Relaxed structures from a DFT study of these cases:
- tricarbonyl(trimethylenemethane)ruthenium adsorbed on a full inhibitor layer of 2,2,6,6-tetramethyl-3,5-heptanedione (enol) (bound by Hthd → C11H19O2* + ½ H2; 1.9 per nm²) on bare Ru(0001)
- the reaction Ru(tmm)(CO)3 → C7H5O3Ru* + H* (by C-H scission; Ru(tmm)(CO)3 = tricarbonyl(trimethylenemethane)ruthenium) at a full inhibitor layer of 2,2,6,6-tetramethyl-3,5-heptanedione (enol) (bound by Hthd → C11H19O2* + ½ H2; 1.9 per nm²) on bare Ru(0001)
- the reaction [C11H19O2]* + Ru(tmm)(CO)3 → [C11H19O2]Ru(tmm)(CO)2* + CO (Ru(tmm)(CO)3 = tricarbonyl(trimethylenemethane)ruthenium) at a full inhibitor layer of 2,2,6,6-tetramethyl-3,5-heptanedione (enol) (bound by Hthd → C11H19O2* + ½ H2; 1.9 per nm²) on bare Ru(0001)
- tricarbonyl(trimethylenemethane)ruthenium adsorbed on a full inhibitor layer of 2,2,6,6-tetramethyl-3,5-heptanedione (enol) (bound by Hthd → C11H19O2* + ½ H2; 1.9 per nm²), less one molecule per cell, on bare Ru(0001)
- the reaction Ru(tmm)(CO)3 → Ru(tmm)(CO)2* + CO* (Ru(tmm)(CO)3 = tricarbonyl(trimethylenemethane)ruthenium) at a full inhibitor layer of 2,2,6,6-tetramethyl-3,5-heptanedione (enol) (bound by Hthd → C11H19O2* + ½ H2; 1.9 per nm²), less one molecule per cell, on bare Ru(0001)

They can include metastable forms and reference structures, such as a clean host or a free molecule. Learned potentials proposed many of the starting structures, and made any amorphous part.

A slab (C40H63O9Ru101), relaxed in r2SCAN+rVV10 with the first 50 atoms held:
213
Lattice="13.485 0 0 -6.7425 11.6784 0 0 0 30" pbc="T T F"
Ru 0 1.557 6
Ru 2.697 1.557 6
Ru 5.394 1.557 6
Ru 8.091 1.557 6
Ru 10.788 1.557 6
Ru -1.349 3.893 6
Ru 1.348 3.893 6
Ru 4.045 3.893 6
Ru 6.742 3.893 6
Ru 9.439 3.893 6
Ru -2.697 6.229 6
Ru 0 6.229 6
Ru 2.697 6.229 6
Ru 5.394 6.229 6
Ru 8.091 6.229 6
Ru -4.046 8.564 6
Ru -1.349 8.564 6
Ru 1.348 8.564 6
Ru 4.045 8.564 6
Ru 6.742 8.564 6
Ru -5.394 10.9 6
Ru -2.697 10.9 6
Ru 0 10.9 6
Ru 2.697 10.9 6
Ru 5.394 10.9 6
Ru 1.348 0.779 8.126
Ru 4.045 0.779 8.126
Ru 6.742 0.779 8.126
Ru 9.439 0.779 8.126
Ru 12.136 0.779 8.126
Ru 0 3.114 8.126
Ru 2.697 3.114 8.126
Ru 5.394 3.114 8.126
Ru 8.091 3.114 8.126
Ru 10.788 3.114 8.126
Ru -1.349 5.45 8.126
Ru 1.348 5.45 8.126
Ru 4.045 5.45 8.126
Ru 6.742 5.45 8.126
Ru 9.439 5.45 8.126
Ru -2.697 7.786 8.126
Ru 0 7.786 8.126
Ru 2.697 7.786 8.126
Ru 5.394 7.786 8.126
Ru 8.091 7.786 8.126
Ru -4.046 10.121 8.126
Ru -1.349 10.121 8.126
Ru 1.348 10.121 8.126
Ru 4.045 10.121 8.126
Ru 6.742 10.121 8.126
Ru 5.384 1.554 10.248
Ru 8.093 1.57 10.245
Ru 6.747 3.901 10.242
Ru -2.69 6.224 10.235
Ru -0.005 6.21 10.239
Ru 2.689 6.221 10.241
Ru 8.081 6.224 10.241
Ru -4.031 8.567 10.241
Ru -1.353 8.577 10.248
Ru 1.348 8.578 10.244
Ru 4.048 8.552 10.246
Ru 6.746 8.584 10.223
Ru -5.392 10.894 10.234
Ru -2.692 10.895 10.227
Ru 2.694 10.904 10.246
Ru -0.009 1.566 10.288
Ru 2.7 1.561 10.263
Ru 10.797 1.568 10.279
Ru -1.349 3.885 10.284
Ru 1.341 3.882 10.262
Ru 4.041 3.897 10.263
Ru 9.449 3.889 10.266
Ru 5.393 6.24 10.255
Ru -0.017 10.892 10.252
Ru 5.418 10.89 10.277
Ru 12.112 0.732 12.348
Ru 1.362 0.77 12.317
Ru 4.054 0.819 12.29
Ru 6.769 0.827 12.267
Ru 9.438 0.793 12.273
Ru 2.714 3.118 12.294
Ru 5.368 3.133 12.291
Ru 8.079 3.154 12.279
Ru 1.372 5.435 12.27
Ru 6.753 5.447 12.274
Ru -1.365 5.465 12.28
Ru 4.036 5.455 12.286
Ru 9.433 5.491 12.279
Ru 0.011 7.744 12.276
Ru 8.118 7.749 12.263
Ru -2.736 7.767 12.29
Ru 2.696 7.751 12.266
Ru 1.327 10.131 12.3
Ru 4.014 10.107 12.307
Ru -0.014 3.143 12.384
Ru 10.762 3.156 12.38
Ru 5.373 7.804 12.382
Ru -4.053 10.139 12.371
Ru 6.778 10.096 12.449
Ru -1.317 10.157 12.554
H -2.759 9.322 13.339
C -5.163 10.914 13.909
H -0.479 7.072 14.04
H 1.452 0.415 14.091
O 6.2 8.702 14.073
O 6.908 1.128 14.344
H 1.176 7.875 14.342
O 0.979 10.141 14.296
O 11.961 0.403 14.425
O -0.009 3.171 14.507
O 10.366 3.445 14.477
H 4.631 5.671 14.529
C 4.951 8.666 14.516
C -0.322 9.895 14.491
C 4.132 9.914 14.475
C -1.298 10.981 14.62
H 4.692 3.222 14.746
H 8.378 5.343 14.685
H 6.275 6.293 14.811
C 0.237 7.544 14.78
H -2.35 7.802 14.815
C 5.872 0.644 14.881
H 2.771 7.015 14.874
H 3.154 9.692 14.898
H 2.163 5.056 15.023
H 3.191 1.248 15.121
H 9.489 1.361 15.055
H 2.352 3.318 15.113
H -4.303 8.603 15.106
H -2.219 10.694 15.106
C 4.57 11.223 15.055
C 5.272 6.219 15.237
H 9.538 6.559 15.245
C -5.506 10.372 15.198
H 2.021 11.433 15.295
H 6.356 3.23 15.352
H 0.45 6.693 15.419
C -0.489 8.691 15.44
C -0.252 3.948 15.48
C 10.716 4.185 15.45
C 5.334 2.964 15.601
C 8.857 5.776 15.574
C 4.689 7.582 15.592
C 2.19 4.213 15.716
C -1.898 8.234 15.715
C -5.077 9.091 15.684
C 9.325 0.552 15.773
H 8.3 3.049 15.767
C -1.466 4.568 15.793
C 3.207 7.379 15.808
C 5.192 1.487 15.946
H 0.291 0.453 15.992
H 7.631 8.414 15.997
C 3.72 1.15 16.074
H 5.331 5.614 16.145
H 2.674 8.273 16.117
H -2.537 9.031 16.079
H 11.75 1.93 16.205
H 8.077 6.231 16.188
C -6.277 11.081 16.185
C 10.66 0.057 16.349
H 3.579 0.122 16.436
H 3.04 4.344 16.386
C 9.578 4.694 16.369
H 5.011 3.564 16.452
C 0.895 4.092 16.507
H -1.876 7.456 16.479
H 6.309 10.581 16.53
H 8.72 0.941 16.589
H 3.05 6.617 16.571
H 1.135 9.56 16.613
H 1.059 1.934 16.734
C 8.579 3.586 16.671
H -1.412 5.209 16.654
H 3.26 1.813 16.803
C 0.156 9.114 16.771
C 5.36 7.992 16.921
C 11.424 1.223 16.962
H 6.368 7.587 16.99
H 7.681 4.027 17.11
H 0.673 6.221 17.085
H 5.417 9.064 17.055
H 3.204 9.797 17.111
C 5.881 1.207 17.295
H 6.934 1.481 17.267
H -0.475 9.852 17.266
C 0.93 2.817 17.352
H 8.986 2.874 17.389
H 0.252 8.264 17.45
H 12.293 0.871 17.517
C 0.76 5.232 17.524
Ru -4.702 10.335 17.502
C 3.628 10.733 17.463
H 5.796 0.155 17.574
H -2.884 6.196 17.619
H 10.775 1.742 17.672
C 10.034 5.27 17.713
H 4.795 7.587 17.763
H 0.016 2.711 17.938
H 4.521 10.51 18.049
H 5.392 1.802 18.071
H 1.767 2.878 18.05
H 2.905 11.185 18.146
H -0.091 5.079 18.19
H 1.656 5.236 18.152
H 10.631 4.549 18.277
H 9.146 5.504 18.308
C -3.175 9.476 18.299
C 7.66 9.36 18.618
C 2.112 0.098 18.768
O -2.375 8.923 18.911
O 7.071 8.804 19.437
O 2.109 0.864 19.624

A slab (C40H63O9Ru101), relaxed in r2SCAN+rVV10 with the first 50 atoms held:
213
Lattice="13.485 0 0 -6.7425 11.6784 0 0 0 30" pbc="T T F"
Ru 0 1.557 6
Ru 2.697 1.557 6
Ru 5.394 1.557 6
Ru 8.091 1.557 6
Ru 10.788 1.557 6
Ru -1.349 3.893 6
Ru 1.348 3.893 6
Ru 4.045 3.893 6
Ru 6.742 3.893 6
Ru 9.439 3.893 6
Ru -2.697 6.229 6
Ru 0 6.229 6
Ru 2.697 6.229 6
Ru 5.394 6.229 6
Ru 8.091 6.229 6
Ru -4.046 8.564 6
Ru -1.349 8.564 6
Ru 1.348 8.564 6
Ru 4.045 8.564 6
Ru 6.742 8.564 6
Ru -5.394 10.9 6
Ru -2.697 10.9 6
Ru 0 10.9 6
Ru 2.697 10.9 6
Ru 5.394 10.9 6
Ru 1.348 0.779 8.126
Ru 4.045 0.779 8.126
Ru 6.742 0.779 8.126
Ru 9.439 0.779 8.126
Ru 12.136 0.779 8.126
Ru 0 3.114 8.126
Ru 2.697 3.114 8.126
Ru 5.394 3.114 8.126
Ru 8.091 3.114 8.126
Ru 10.788 3.114 8.126
Ru -1.349 5.45 8.126
Ru 1.348 5.45 8.126
Ru 4.045 5.45 8.126
Ru 6.742 5.45 8.126
Ru 9.439 5.45 8.126
Ru -2.697 7.786 8.126
Ru 0 7.786 8.126
Ru 2.697 7.786 8.126
Ru 5.394 7.786 8.126
Ru 8.091 7.786 8.126
Ru -4.046 10.121 8.126
Ru -1.349 10.121 8.126
Ru 1.348 10.121 8.126
Ru 4.045 10.121 8.126
Ru 6.742 10.121 8.126
Ru 5.388 1.558 10.241
Ru 8.098 1.57 10.24
Ru -1.35 3.889 10.234
Ru 1.353 3.885 10.245
Ru 6.744 3.904 10.228
Ru -0.002 6.216 10.247
Ru -4.027 8.563 10.245
Ru -1.353 8.577 10.249
Ru 4.037 8.551 10.234
Ru 6.749 8.583 10.238
Ru -2.705 10.901 10.217
Ru 2.693 10.899 10.242
Ru 0.003 1.559 10.301
Ru 2.696 1.562 10.274
Ru 10.799 1.56 10.266
Ru 4.043 3.896 10.263
Ru 9.442 3.902 10.263
Ru -2.691 6.23 10.27
Ru 2.694 6.227 10.254
Ru 5.402 6.233 10.257
Ru 8.093 6.216 10.254
Ru 1.354 8.576 10.25
Ru -5.392 10.891 10.255
Ru -0.016 10.891 10.253
Ru 5.414 10.896 10.279
Ru 1.356 0.785 12.348
Ru 4.061 0.801 12.293
Ru 6.771 0.836 12.253
Ru 9.437 0.812 12.264
Ru -0.012 3.134 12.312
Ru 2.716 3.113 12.294
Ru 5.375 3.135 12.281
Ru 8.092 3.135 12.271
Ru 10.763 3.084 12.282
Ru -1.332 5.404 12.294
Ru 1.382 5.441 12.271
Ru 6.765 5.443 12.28
Ru 4.065 5.452 12.298
Ru 8.099 7.736 12.284
Ru -2.703 7.816 12.301
Ru 0.011 7.764 12.275
Ru 2.697 7.766 12.275
Ru 5.401 7.818 12.322
Ru 1.306 10.146 12.317
Ru 3.991 10.117 12.315
Ru 12.104 0.757 12.353
Ru 9.465 5.447 12.368
Ru -4.042 10.141 12.415
Ru 6.746 10.088 12.441
Ru -1.359 10.162 12.471
H -4.055 8.577 13.333
C -5.191 10.915 13.918
H 1.5 0.429 14.105
H -0.762 7.132 14.11
O 6.012 8.77 14.135
O -0.651 4.543 14.219
H 0.874 7.979 14.236
O 6.723 1.223 14.304
O 0.802 10.254 14.305
O 11.832 0.56 14.44
O 9.983 5.228 14.434
H 4.114 5.883 14.4
C -0.506 10.007 14.457
C 3.991 10.079 14.507
C -1.512 11.097 14.518
C 4.776 8.832 14.557
H 1.734 3.63 14.744
H 5.835 6.296 14.706
H 1.761 5.387 14.808
H 2.459 7.349 14.766
C -0.024 7.644 14.772
H -2.611 8.038 14.774
C 5.699 0.738 14.857
H 3.334 2.119 14.868
H 2.998 9.875 14.901
H -2.433 10.805 15.007
H 9.278 1.565 15.057
H 5.479 3.46 15.056
C 4.833 6.314 15.126
C 4.405 11.398 15.057
H 7.606 4.761 15.212
C -5.603 10.407 15.211
H -4.536 8.523 15.298
H 1.795 11.654 15.309
C 1.736 4.484 15.427
H 7.857 6.49 15.391
C -0.71 8.826 15.418
C -0.759 4.654 15.502
H 0.3 6.872 15.458
C 4.385 7.709 15.548
C 10.255 5.159 15.66
C 2.893 7.617 15.733
C -2.132 8.416 15.687
H 3.098 0.646 15.826
C 9.121 0.759 15.786
C 3.577 1.628 15.815
C 8.193 9.126 15.782
H 0.194 0.537 15.896
C 7.817 5.548 15.94
C 5.085 1.538 15.998
C 5.673 2.941 16.004
H 2.66 4.449 16.007
H 4.805 5.649 15.992
H 2.413 8.52 16.089
H 7.349 8.549 16.118
H -2.736 9.226 16.085
C -6.41 11.171 16.131
H 0.375 2.28 16.188
H 6.75 2.918 16.156
C -1.936 4.928 16.176
C 10.458 0.237 16.332
H 11.407 2.191 16.25
C 0.519 4.43 16.339
H 2.667 6.815 16.434
H -2.129 7.608 16.418
H 6.149 10.696 16.448
H 8.533 1.159 16.614
H 3.153 2.21 16.633
H 0.91 9.687 16.607
C 9.113 5.294 16.683
H 6.995 5.586 16.655
H 8.925 3.131 16.798
H 5.219 3.518 16.814
C -0.065 9.231 16.755
H 6.07 7.575 16.94
C 5.073 8.008 16.901
C 11.232 1.383 16.957
C 0.469 3.039 16.962
H 5.155 9.069 17.106
H 3.006 9.969 17.084
H 0.628 6.456 17.227
H -4.152 7.401 17.211
C 5.403 0.858 17.338
H 12.185 1.036 17.35
H -1.862 4.946 17.254
H -0.697 9.952 17.267
H 0.035 8.369 17.417
C 3.445 10.897 17.437
H -1.861 11.583 17.423
H 6.475 0.691 17.46
H 1.389 2.863 17.518
C 9.002 3.983 17.469
C 0.653 5.41 17.517
Ru -4.856 10.495 17.476
H -0.363 2.949 17.658
C 9.347 6.426 17.69
H 4.489 7.561 17.71
H 10.654 1.776 17.794
H 1.606 5.221 18.017
H 4.354 10.661 17.993
H 9.865 3.831 18.118
H 8.108 4.014 18.098
H 2.744 11.343 18.147
H 5.057 1.498 18.153
H -3.197 6.318 18.232
H -0.13 5.253 18.26
C -3.353 9.66 18.335
H 8.539 6.412 18.428
C 2.119 0.396 18.531
C 7.425 9.695 18.652
O -2.549 9.143 18.975
O 2.244 1.285 19.25
O 6.736 9.251 19.462

A slab (C33H57O6Ru100), relaxed in r2SCAN+rVV10 with the first 50 atoms held:
196
Lattice="13.485 0 0 -6.7425 11.6784 0 0 0 25" pbc="T T F"
Ru 0 1.557 6
Ru 2.697 1.557 6
Ru 5.394 1.557 6
Ru 8.091 1.557 6
Ru 10.788 1.557 6
Ru -1.349 3.893 6
Ru 1.348 3.893 6
Ru 4.045 3.893 6
Ru 6.742 3.893 6
Ru 9.439 3.893 6
Ru -2.697 6.229 6
Ru 0 6.229 6
Ru 2.697 6.229 6
Ru 5.394 6.229 6
Ru 8.091 6.229 6
Ru -4.046 8.564 6
Ru -1.349 8.564 6
Ru 1.348 8.564 6
Ru 4.045 8.564 6
Ru 6.742 8.564 6
Ru -5.394 10.9 6
Ru -2.697 10.9 6
Ru 0 10.9 6
Ru 2.697 10.9 6
Ru 5.394 10.9 6
Ru 1.348 0.779 8.126
Ru 4.045 0.779 8.126
Ru 6.742 0.779 8.126
Ru 9.439 0.779 8.126
Ru 12.136 0.779 8.126
Ru 0 3.114 8.126
Ru 2.697 3.114 8.126
Ru 5.394 3.114 8.126
Ru 8.091 3.114 8.126
Ru 10.788 3.114 8.126
Ru -1.349 5.45 8.126
Ru 1.348 5.45 8.126
Ru 4.045 5.45 8.126
Ru 6.742 5.45 8.126
Ru 9.439 5.45 8.126
Ru -2.697 7.786 8.126
Ru 0 7.786 8.126
Ru 2.697 7.786 8.126
Ru 5.394 7.786 8.126
Ru 8.091 7.786 8.126
Ru -4.046 10.121 8.126
Ru -1.349 10.121 8.126
Ru 1.348 10.121 8.126
Ru 4.045 10.121 8.126
Ru 6.742 10.121 8.126
Ru 5.392 1.553 10.242
Ru -1.352 3.886 10.246
Ru 1.357 3.881 10.243
Ru 4.05 3.895 10.249
Ru 6.747 3.893 10.243
Ru 9.443 3.894 10.249
Ru -0.005 6.217 10.247
Ru 2.698 6.231 10.248
Ru 5.39 6.23 10.237
Ru -1.352 8.57 10.249
Ru 6.752 8.573 10.221
Ru -2.69 10.892 10.23
Ru -0.004 1.562 10.27
Ru 2.701 1.555 10.267
Ru 8.09 1.565 10.255
Ru 10.796 1.569 10.278
Ru -2.686 6.23 10.264
Ru 8.097 6.24 10.258
Ru -4.034 8.563 10.263
Ru 1.353 8.581 10.257
Ru 4.061 8.556 10.258
Ru -5.396 10.895 10.265
Ru -0.011 10.892 10.267
Ru 2.683 10.901 10.273
Ru 5.403 10.903 10.254
Ru 1.399 0.782 12.289
Ru 4.01 0.776 12.295
Ru 6.742 0.829 12.298
Ru 9.439 0.802 12.306
Ru 12.187 0.753 12.324
Ru 0.028 3.134 12.31
Ru 2.727 3.097 12.288
Ru 5.373 3.139 12.281
Ru 8.072 3.161 12.277
Ru 10.778 3.155 12.324
Ru -1.328 5.412 12.297
Ru 1.387 5.441 12.261
Ru 6.743 5.426 12.28
Ru 4.052 5.454 12.284
Ru 9.41 5.482 12.283
Ru -2.742 7.799 12.303
Ru 0.003 7.757 12.28
Ru 2.698 7.769 12.278
Ru 8.137 7.771 12.317
Ru -4.021 10.134 12.293
Ru 1.31 10.113 12.339
Ru 5.347 7.732 12.372
Ru 4.015 10.146 12.379
Ru 6.752 10.196 12.424
Ru -1.35 10.123 12.494
O 6.599 8.587 13.852
O -0.286 4.381 14.144
H -0.247 6.992 14.087
O 5.998 11.291 14.105
H 9.877 1.495 14.164
O 6.61 1.074 14.406
O 10.439 3.74 14.372
C 5.363 8.333 14.419
C 4.429 9.461 14.427
O 0.831 10.128 14.361
C -0.464 9.82 14.472
C 4.773 10.836 14.48
C -1.529 10.869 14.533
H 2.122 11.658 14.545
H 2.28 3.911 14.555
H -2.577 7.968 14.58
H 8 4.483 14.822
H 1.225 7.837 14.793
C 9.571 0.722 14.913
H 5.248 5.513 14.868
H 1.971 5.602 14.919
H 6.901 6.156 14.887
H 3.487 9.231 14.91
C 5.664 0.475 14.98
C 0.204 7.508 14.981
H -2.429 10.513 15.012
H 12.156 1.739 15.184
H 3.87 2.549 15.272
H 8.215 2.831 15.337
H 5.546 3.07 15.418
C -0.369 4.347 15.437
C 2.118 4.621 15.375
C 5.961 6.113 15.444
C -0.68 8.642 15.443
C 10.8 0.065 15.507
H 1.087 2.086 15.641
C 10.641 4.132 15.553
H 3.31 7.058 15.638
C -2.109 8.141 15.565
H 9.034 1.291 15.67
C 8.162 3.853 15.698
H 0.213 6.699 15.709
C 5.43 7.504 15.705
C 4.739 2.546 15.931
C 11.809 1.096 15.994
H 3.033 4.656 15.964
H 9.196 6.394 15.958
H 3.106 0.334 16.144
C -1.578 4.411 16.107
H -2.103 7.183 16.082
H -2.761 8.822 16.118
C 0.937 4.187 16.227
C 5.14 1.109 16.268
H 7.293 3.935 16.348
H 7.418 8.21 16.253
H 12.678 0.597 16.424
H 6.148 5.608 16.394
C 4.058 7.374 16.367
C 9.404 4.282 16.459
H 2.762 10.273 16.48
C 1.102 2.693 16.551
C 6.401 8.242 16.647
C 3.57 10.959 16.735
H 11.356 1.723 16.761
H 4.491 3.09 16.849
C 9.259 5.761 16.847
H 3.726 8.3 16.834
C -0.199 9.073 16.838
H 6.121 9.291 16.763
H 0.83 9.433 16.8
C 3.934 0.379 16.857
H 7.141 1.683 16.896
H 2.063 2.545 17.046
H 4.108 6.608 17.145
H 0.312 2.35 17.218
H -1.545 4.563 17.175
H -0.833 9.862 17.242
H 4.38 10.403 17.21
H -2.566 11.042 17.173
C 6.293 1.126 17.286
H 8.342 5.895 17.426
H 0.834 6.027 17.434
H 6.63 0.119 17.536
H 9.532 2.382 17.539
H -3.388 6.101 17.458
H -0.248 8.224 17.525
H 3.175 11.666 17.47
C 0.947 4.949 17.561
H 6.392 7.772 17.634
H 3.586 0.92 17.74
C 9.516 3.453 17.747
H 1.91 4.776 18.048
H 5.952 1.612 18.205
H 0.173 4.598 18.244
H 10.405 3.7 18.33
H 8.642 3.654 18.372

A slab (C40H63O9Ru101), relaxed in r2SCAN+rVV10 with the first 50 atoms held:
213
Lattice="13.485 0 0 -6.7425 11.6784 0 0 0 30" pbc="T T F"
Ru 0 1.557 6
Ru 2.697 1.557 6
Ru 5.394 1.557 6
Ru 8.091 1.557 6
Ru 10.788 1.557 6
Ru -1.349 3.893 6
Ru 1.348 3.893 6
Ru 4.045 3.893 6
Ru 6.742 3.893 6
Ru 9.439 3.893 6
Ru -2.697 6.229 6
Ru 0 6.229 6
Ru 2.697 6.229 6
Ru 5.394 6.229 6
Ru 8.091 6.229 6
Ru -4.046 8.564 6
Ru -1.349 8.564 6
Ru 1.348 8.564 6
Ru 4.045 8.564 6
Ru 6.742 8.564 6
Ru -5.394 10.9 6
Ru -2.697 10.9 6
Ru 0 10.9 6
Ru 2.697 10.9 6
Ru 5.394 10.9 6
Ru 1.348 0.779 8.126
Ru 4.045 0.779 8.126
Ru 6.742 0.779 8.126
Ru 9.439 0.779 8.126
Ru 12.136 0.779 8.126
Ru 0 3.114 8.126
Ru 2.697 3.114 8.126
Ru 5.394 3.114 8.126
Ru 8.091 3.114 8.126
Ru 10.788 3.114 8.126
Ru -1.349 5.45 8.126
Ru 1.348 5.45 8.126
Ru 4.045 5.45 8.126
Ru 6.742 5.45 8.126
Ru 9.439 5.45 8.126
Ru -2.697 7.786 8.126
Ru 0 7.786 8.126
Ru 2.697 7.786 8.126
Ru 5.394 7.786 8.126
Ru 8.091 7.786 8.126
Ru -4.046 10.121 8.126
Ru -1.349 10.121 8.126
Ru 1.348 10.121 8.126
Ru 4.045 10.121 8.126
Ru 6.742 10.121 8.126
Ru 5.39 1.555 10.246
Ru 1.349 3.89 10.244
Ru 4.049 3.892 10.247
Ru 6.744 3.898 10.25
Ru 9.445 3.892 10.248
Ru 2.699 6.229 10.249
Ru -4.042 8.562 10.243
Ru -1.351 8.57 10.249
Ru 1.352 8.57 10.25
Ru 4.045 8.566 10.222
Ru 6.739 8.563 10.245
Ru -0.011 1.549 10.265
Ru 2.701 1.556 10.26
Ru 8.081 1.565 10.251
Ru 10.8 1.551 10.275
Ru -1.345 3.902 10.262
Ru -2.691 6.23 10.268
Ru -0.004 6.228 10.257
Ru 5.394 6.227 10.26
Ru 8.095 6.229 10.259
Ru -5.386 10.9 10.264
Ru -2.687 10.896 10.259
Ru -0.006 10.897 10.259
Ru 2.695 10.895 10.251
Ru 5.391 10.9 10.273
Ru 1.385 0.769 12.287
Ru 4.012 0.803 12.298
Ru 6.714 0.824 12.283
Ru 9.391 0.792 12.286
Ru 0.037 3.106 12.305
Ru 2.73 3.105 12.288
Ru 5.406 3.12 12.301
Ru 8.055 3.142 12.283
Ru 10.815 3.124 12.313
Ru 6.745 5.446 12.296
Ru 1.386 5.485 12.277
Ru 4.057 5.453 12.293
Ru 9.413 5.47 12.297
Ru 5.37 7.749 12.293
Ru -2.707 7.778 12.297
Ru 0.015 7.777 12.284
Ru 2.687 7.76 12.287
Ru 8.104 7.757 12.291
Ru -4.032 10.124 12.289
Ru 1.35 10.077 12.292
Ru 6.787 10.098 12.314
Ru 12.121 0.713 12.373
Ru -1.323 5.463 12.389
Ru -1.335 10.147 12.362
Ru 4.041 10.09 12.422
H 8.421 0.639 14.047
O 11.737 0.236 14.355
O 10.973 3.217 14.399
O 0.317 3.268 14.388
O 6.862 9.78 14.408
O -1.445 10.177 14.389
C 4.531 9.483 14.451
C 4.127 10.923 14.468
C -1.132 5.145 14.64
H 2.922 5.147 14.593
H 1.422 9.922 14.553
H 5.714 1.026 14.779
H 9.777 1.64 14.79
C 0.133 4.438 14.827
H 8.736 5.4 14.903
H 3.771 8.854 14.89
C 5.86 9.213 14.918
C 9.05 0.852 14.961
C -2.267 4.302 14.979
H -3.001 8.515 15.002
H 8.669 3.651 15.147
H -1.143 6.1 15.148
H 1.198 7.021 15.14
H -4.137 9.864 15.142
H 4.862 3.006 15.214
H 2.627 3.494 15.178
H 6.62 6.494 15.186
H 7.949 7.655 15.239
H 6.617 3.137 15.261
C 2.57 4.552 15.447
C 2.952 11.24 15.425
C 1.869 10.175 15.537
C -1.625 10.813 15.49
C 8.888 4.599 15.638
C 5.54 0.443 15.687
H 8.291 1.204 15.666
C -3.471 9.203 15.71
C 5.707 3.298 15.843
C 1.157 4.958 15.845
C 7.098 7.264 15.799
H 4.373 7.05 15.935
H 5.624 4.373 16.03
H 2.214 9.244 15.987
C 1.107 6.465 16.08
H -2.942 6.765 16.143
C 10.318 4.609 16.169
C 6.096 8.361 16.162
H 1.054 10.558 16.156
H 3.25 4.737 16.279
H -4.083 8.629 16.403
H 8.18 4.744 16.451
H -0.968 8.428 16.507
C -2.441 10.004 16.509
H 0.193 6.773 16.585
H 1.938 6.753 16.729
H 7.469 6.798 16.715
C 4.837 7.68 16.7
H 11.152 0.478 16.761
H 10.147 2.522 16.783
C -2.873 5.937 16.844
C 3.571 11.462 16.815
C 5.879 1.023 16.945
H 7.569 9.809 16.853
H 0.821 3.144 17.022
H -3.896 11.549 16.972
H 4.097 8.388 17.077
H 3.547 2.373 17.248
C 5.728 2.529 17.162
C 10.5 3.468 17.185
C 0.8 4.226 17.158
C -1.498 9.043 17.237
C 6.691 9.292 17.233
H 3.918 10.519 17.239
H -1.885 5.954 17.308
H 9.557 0.186 17.492
H 11.544 3.342 17.476
H -0.186 4.52 17.52
H 5.12 7.032 17.535
C -3.235 10.858 17.501
H 9.878 6.108 17.636
H 5.967 10.039 17.558
H 7.821 2.822 17.689
H -0.772 9.591 17.835
O 6.265 0.291 17.888
C 4.375 2.702 17.877
H 1.532 4.5 17.921
H -2.068 8.386 17.9
C 6.83 3.057 18.079
H 9.929 3.698 18.086
H 4.23 3.757 18.125
H 6.978 8.699 18.106
H -3.859 10.197 18.11
H 6.742 4.143 18.172
H -2.599 11.422 18.175
H 4.359 2.131 18.806
O 2.053 9.059 18.869
H 6.749 2.62 19.073
C 1.448 10.005 19.147
C 8.674 0.993 19.815
Ru 0.493 11.471 19.824
O 9.583 1.693 19.953
H -2.192 10.529 20.216
C 4.686 10.596 20.296
C -1.241 10.291 20.676
H 4.951 1.233 20.799
H -1.027 9.239 20.821
C 5.898 0.94 21.236
O 4.142 10.431 21.268
C -0.633 11.242 21.543
H 6.405 1.692 21.829
C 0.731 10.926 21.892
H 0.993 9.888 22.058
H 1.292 11.641 22.483
